Relaxed structures from a DFT study of the etch step (*Si)(*SiH)SiF2 → the surface without it + SiF2(g) (SiF2 leaving; once the site has reacted with 1 HF) on Si(110), with one H on each top Si atom

They can include metastable forms, forms that only their symmetry keeps from distorting, and reference structures, such as a clean host or a free molecule. Many lattices were held, and may come from another functional. Learned potentials proposed many of the starting structures, and made any amorphous part.

A slab (2 F, 24 H and 60 Si atoms), relaxed in r2SCAN+rVV10 with the first 24 atoms held:
86
Lattice="11.531 0 0 0 10.8715 0 0 0 25" pbc="T T F"
H 0 0.874 6
H 3.844 0.874 6
H 7.687 0.874 6
H 1.922 3.203 6
H 5.766 3.203 6
H 9.609 3.203 6
H 0 6.309 6
H 3.844 6.309 6
H 7.687 6.309 6
H 1.922 8.639 6
H 5.766 8.639 6
H 9.609 8.639 6
Si 0 0 7.214
Si 3.844 0 7.214
Si 7.687 0 7.214
Si 1.922 4.077 7.214
Si 5.766 4.077 7.214
Si 9.609 4.077 7.214
Si 0 5.436 7.214
Si 3.844 5.436 7.214
Si 7.687 5.436 7.214
Si 1.922 9.513 7.214
Si 5.766 9.513 7.214
Si 9.609 9.513 7.214
Si 3.849 1.364 9.122
Si 7.688 1.359 9.131
Si 11.52 1.371 9.116
Si 1.923 2.711 9.123
Si 5.767 2.721 9.142
Si 9.602 2.724 9.124
Si 0.004 6.791 9.122
Si 3.847 6.792 9.128
Si 7.686 6.793 9.131
Si 9.614 8.147 9.121
Si 1.922 8.154 9.124
Si 5.767 8.154 9.123
Si 3.85 0.01 11.037
Si 11.517 0.033 11.038
Si 1.927 4.063 11.041
Si 0.007 5.415 11.026
Si 3.838 5.425 11.044
Si 7.685 5.426 11.049
Si 5.774 9.523 11.031
Si 9.618 9.5 11.037
Si 1.905 9.564 11.003
Si 7.708 10.861 11.044
Si 5.771 4.069 11.084
Si 9.603 4.069 11.05
Si 0.019 6.794 12.914
Si 3.784 6.877 12.879
Si 9.607 8.097 12.926
Si 1.878 8.228 12.905
Si 5.744 8.153 12.93
Si 3.854 1.339 12.976
Si 7.73 1.29 13.001
Si 0.009 1.395 12.964
Si 1.959 2.734 12.981
Si 5.8 2.652 12.983
Si 9.607 2.729 12.984
Si 7.65 6.772 12.971
Si 11.5 0.006 14.845
Si 0.048 5.455 14.829
Si 9.655 9.428 14.83
Si 1.892 9.559 14.847
Si 1.981 4.131 14.876
Si 9.662 4.137 14.87
Si 7.705 5.452 14.924
Si 5.746 9.463 14.863
Si 7.721 10.715 14.886
Si 3.849 10.842 14.88
Si 3.545 5.874 14.956
Si 6.233 3.619 15.09
H 4.917 5.682 15.488
F 7.211 2.627 15.896
H 2.944 6.882 15.868
H 0.051 6.34 16.034
H 9.712 8.56 16.046
H 3.864 0.845 16.09
H 11.456 0.852 16.076
H 1.988 3.304 16.116
H 9.738 3.289 16.093
F 4.958 3.483 16.057
H 7.692 6.327 16.133
H 5.715 8.555 16.051
H 1.831 8.705 16.066
H 7.804 0.531 16.196

A slab (2 F, 24 H and 60 Si atoms), relaxed in r2SCAN+rVV10 with the first 24 atoms held:
86
Lattice="11.531 0 0 0 10.8715 0 0 0 25" pbc="T T F"
H 0 0.874 6
H 3.844 0.874 6
H 7.687 0.874 6
H 1.922 3.203 6
H 5.766 3.203 6
H 9.609 3.203 6
H 0 6.309 6
H 3.844 6.309 6
H 7.687 6.309 6
H 1.922 8.639 6
H 5.766 8.639 6
H 9.609 8.639 6
Si 0 0 7.214
Si 3.844 0 7.214
Si 7.687 0 7.214
Si 1.922 4.077 7.214
Si 5.766 4.077 7.214
Si 9.609 4.077 7.214
Si 0 5.436 7.214
Si 3.844 5.436 7.214
Si 7.687 5.436 7.214
Si 1.922 9.513 7.214
Si 5.766 9.513 7.214
Si 9.609 9.513 7.214
Si 7.676 1.35 9.126
Si 11.522 1.342 9.133
Si 3.838 1.352 9.144
Si 1.914 2.709 9.134
Si 5.755 2.705 9.116
Si 9.603 2.703 9.112
Si 0.018 6.808 9.13
Si 3.846 6.787 9.135
Si 7.693 6.825 9.089
Si 1.95 8.176 9.145
Si 5.752 8.162 9.133
Si 9.619 8.157 9.123
Si 5.788 4.08 11.01
Si 9.605 4.068 11.014
Si 7.685 5.444 10.959
Si 11.525 5.427 11.031
Si 7.665 10.844 11.033
Si 11.522 10.824 11.039
Si 3.883 0.098 11.146
Si 1.918 4.072 11.05
Si 3.845 5.421 11.055
Si 1.953 9.546 11.076
Si 5.736 9.506 11.07
Si 9.573 9.469 11.069
Si 0.064 1.311 12.935
Si 7.728 1.341 12.928
Si 9.676 2.634 12.879
Si 7.561 6.672 12.949
Si 1.934 2.742 12.992
Si 3.773 6.776 12.983
Si 11.459 6.773 12.954
Si 1.864 8.145 12.965
Si 5.707 8.123 12.985
Si 9.51 8.063 12.98
Si 3.982 1.557 13.098
Si 6.016 2.953 13.059
Si 7.234 4.754 14.348
Si 9.407 3.955 14.769
Si 7.703 10.848 14.846
Si 3.856 0.022 14.886
Si 1.663 4.094 14.895
Si 11.259 5.403 14.85
Si 1.927 9.541 14.851
Si 5.765 9.525 14.877
Si 9.593 9.472 14.854
Si 11.511 10.833 14.851
Si 3.491 5.542 14.965
H 4.637 4.632 15.211
H 6.632 5.133 15.664
H 9.433 3.096 15.992
H 7.749 0.828 16.073
H 11.473 0.835 16.063
H 1.717 3.22 16.105
H 11.245 6.265 16.07
H 3.415 6.483 16.117
H 9.591 8.638 16.094
H 1.971 8.705 16.088
H 5.771 8.67 16.103
H 3.805 0.766 16.184
Si 5.726 2.915 16.877
F 4.509 3.515 17.736
F 6.935 3.139 17.908

A slab (24 H and 59 Si atoms), relaxed in r2SCAN+rVV10 with the first 24 atoms held:
83
Lattice="11.531 0 0 0 10.8715 0 0 0 25" pbc="T T F"
H 0 0.874 6
H 3.844 0.874 6
H 7.687 0.874 6
H 1.922 3.203 6
H 5.766 3.203 6
H 9.609 3.203 6
H 0 6.31 6
H 3.844 6.31 6
H 7.687 6.31 6
H 1.922 8.639 6
H 5.766 8.639 6
H 9.609 8.639 6
Si 0 0 7.214
Si 3.844 0 7.214
Si 7.687 0 7.214
Si 1.922 4.077 7.214
Si 5.766 4.077 7.214
Si 9.609 4.077 7.214
Si 0 5.436 7.214
Si 3.844 5.436 7.214
Si 7.687 5.436 7.214
Si 1.922 9.513 7.214
Si 5.766 9.513 7.214
Si 9.609 9.513 7.214
Si 11.522 1.341 9.134
Si 3.839 1.353 9.143
Si 7.678 1.351 9.123
Si 1.914 2.71 9.134
Si 5.755 2.706 9.116
Si 9.606 2.704 9.113
Si 0.018 6.809 9.129
Si 3.845 6.786 9.137
Si 7.691 6.826 9.09
Si 1.949 8.176 9.146
Si 5.75 8.161 9.131
Si 9.619 8.156 9.122
Si 5.786 4.086 11.007
Si 9.607 4.073 11.012
Si 7.686 5.447 10.96
Si 11.524 5.435 11.035
Si 7.664 10.841 11.025
Si 11.522 10.82 11.039
Si 3.884 0.097 11.143
Si 1.915 4.075 11.051
Si 3.841 5.423 11.061
Si 1.955 9.544 11.079
Si 5.736 9.502 11.068
Si 9.571 9.467 11.069
Si 0.065 1.314 12.93
Si 7.727 1.343 12.912
Si 9.676 2.634 12.872
Si 1.938 2.743 12.99
Si 7.558 6.659 12.958
Si 3.773 6.769 12.996
Si 11.459 6.787 12.958
Si 5.707 8.114 12.98
Si 9.501 8.068 12.988
Si 1.871 8.152 12.978
Si 3.985 1.557 13.089
Si 6.016 2.955 13.051
Si 7.226 4.746 14.368
Si 9.407 3.955 14.76
Si 11.257 5.402 14.843
Si 11.509 10.843 14.849
Si 7.686 10.864 14.835
Si 3.87 0.038 14.889
Si 1.662 4.093 14.89
Si 5.763 9.521 14.862
Si 9.583 9.493 14.857
Si 1.933 9.561 14.862
Si 3.467 5.57 15.003
H 4.626 4.739 15.396
H 6.634 5.118 15.679
H 7.673 0.872 16.044
H 9.448 3.098 15.983
H 11.467 0.851 16.057
H 1.703 3.219 16.102
H 11.243 6.256 16.069
H 3.251 6.57 16.085
H 1.967 8.731 16.103
H 5.774 8.673 16.094
H 9.577 8.664 16.101
H 3.869 0.806 16.172

A slab (24 H and 59 Si atoms), relaxed in r2SCAN+rVV10 with the first 24 atoms held:
83
Lattice="11.531 0 0 0 10.8715 0 0 0 25" pbc="T T F"
H 0 0.874 6
H 3.844 0.874 6
H 7.687 0.874 6
H 1.922 3.203 6
H 5.766 3.203 6
H 9.609 3.203 6
H 0 6.309 6
H 3.844 6.309 6
H 7.687 6.309 6
H 1.922 8.639 6
H 5.766 8.639 6
H 9.609 8.639 6
Si 0 0 7.214
Si 3.844 0 7.214
Si 7.687 0 7.214
Si 1.922 4.077 7.214
Si 5.766 4.077 7.214
Si 9.609 4.077 7.214
Si 0 5.436 7.214
Si 3.844 5.436 7.214
Si 7.687 5.436 7.214
Si 1.922 9.513 7.214
Si 5.766 9.513 7.214
Si 9.609 9.513 7.214
Si 11.522 1.34 9.133
Si 3.839 1.352 9.143
Si 7.678 1.351 9.122
Si 1.914 2.71 9.134
Si 5.755 2.705 9.115
Si 9.606 2.704 9.112
Si 0.018 6.809 9.128
Si 3.845 6.786 9.135
Si 7.692 6.826 9.089
Si 1.949 8.176 9.145
Si 5.75 8.161 9.131
Si 9.62 8.156 9.122
Si 5.786 4.086 11.005
Si 9.607 4.072 11.011
Si 7.686 5.447 10.959
Si 11.524 5.435 11.034
Si 7.665 10.84 11.023
Si 11.522 10.82 11.039
Si 3.884 0.097 11.142
Si 1.914 4.075 11.05
Si 3.84 5.423 11.058
Si 1.955 9.543 11.078
Si 5.735 9.502 11.067
Si 9.572 9.467 11.069
Si 0.066 1.313 12.931
Si 7.728 1.343 12.908
Si 9.677 2.634 12.872
Si 1.937 2.745 12.99
Si 6.017 2.954 13.048
Si 7.559 6.659 12.956
Si 3.773 6.768 12.992
Si 11.458 6.788 12.957
Si 5.708 8.113 12.979
Si 9.501 8.069 12.987
Si 1.871 8.151 12.976
Si 3.985 1.558 13.089
Si 7.227 4.746 14.364
Si 9.406 3.955 14.759
Si 11.253 5.407 14.842
Si 7.686 10.865 14.832
Si 3.871 0.038 14.887
Si 1.656 4.099 14.89
Si 5.764 9.521 14.861
Si 9.583 9.493 14.857
Si 1.935 9.558 14.86
Si 11.511 10.841 14.851
Si 3.484 5.544 14.984
H 4.625 4.659 15.306
H 6.631 5.12 15.673
H 7.671 0.874 16.041
H 9.449 3.098 15.983
H 11.47 0.849 16.058
H 1.698 3.223 16.1
H 11.236 6.263 16.067
H 3.344 6.517 16.104
H 1.975 8.721 16.097
H 5.776 8.674 16.094
H 9.573 8.664 16.101
H 3.87 0.805 16.17

A slab (24 H and 59 Si atoms), relaxed in r2SCAN+rVV10 with the first 24 atoms held:
83
Lattice="11.531 0 0 0 10.8715 0 0 0 25" pbc="T T F"
H 0 0.874 6
H 3.844 0.874 6
H 7.687 0.874 6
H 1.922 3.203 6
H 5.766 3.203 6
H 9.609 3.203 6
H 0 6.309 6
H 3.844 6.309 6
H 7.687 6.309 6
H 1.922 8.639 6
H 5.766 8.639 6
H 9.609 8.639 6
Si 0 0 7.214
Si 3.844 0 7.214
Si 7.687 0 7.214
Si 1.922 4.077 7.214
Si 5.766 4.077 7.214
Si 9.609 4.077 7.214
Si 0 5.436 7.214
Si 3.844 5.436 7.214
Si 7.687 5.436 7.214
Si 1.922 9.513 7.214
Si 5.766 9.513 7.214
Si 9.609 9.513 7.214
Si 11.522 1.341 9.133
Si 3.839 1.353 9.143
Si 7.678 1.351 9.123
Si 1.914 2.71 9.134
Si 5.755 2.706 9.116
Si 9.605 2.704 9.112
Si 0.018 6.809 9.129
Si 3.845 6.786 9.137
Si 7.691 6.826 9.09
Si 1.949 8.176 9.146
Si 5.75 8.161 9.13
Si 9.619 8.156 9.122
Si 1.916 4.075 11.05
Si 5.786 4.087 11.006
Si 9.607 4.073 11.012
Si 7.686 5.448 10.96
Si 11.525 5.436 11.036
Si 7.665 10.841 11.025
Si 11.522 10.82 11.039
Si 3.885 0.096 11.142
Si 3.841 5.424 11.061
Si 1.955 9.544 11.079
Si 5.736 9.502 11.067
Si 9.572 9.467 11.069
Si 0.065 1.315 12.929
Si 7.726 1.344 12.912
Si 9.676 2.635 12.871
Si 1.939 2.742 12.987
Si 7.558 6.66 12.957
Si 3.774 6.769 12.998
Si 11.46 6.787 12.959
Si 5.707 8.115 12.979
Si 9.501 8.068 12.988
Si 1.871 8.153 12.979
Si 3.985 1.556 13.088
Si 6.014 2.956 13.051
Si 7.227 4.747 14.367
Si 9.408 3.955 14.758
Si 11.261 5.4 14.842
Si 11.508 10.846 14.848
Si 7.685 10.865 14.835
Si 3.87 0.039 14.889
Si 1.667 4.091 14.888
Si 5.763 9.522 14.862
Si 9.583 9.494 14.856
Si 1.931 9.564 14.862
Si 3.46 5.582 15.01
H 4.626 4.779 15.437
H 6.635 5.118 15.678
H 7.673 0.872 16.044
H 9.448 3.097 15.981
H 11.465 0.854 16.055
H 1.706 3.216 16.099
H 11.247 6.253 16.069
H 3.207 6.594 16.074
H 1.963 8.736 16.104
H 5.774 8.673 16.093
H 9.578 8.666 16.101
H 3.87 0.808 16.171
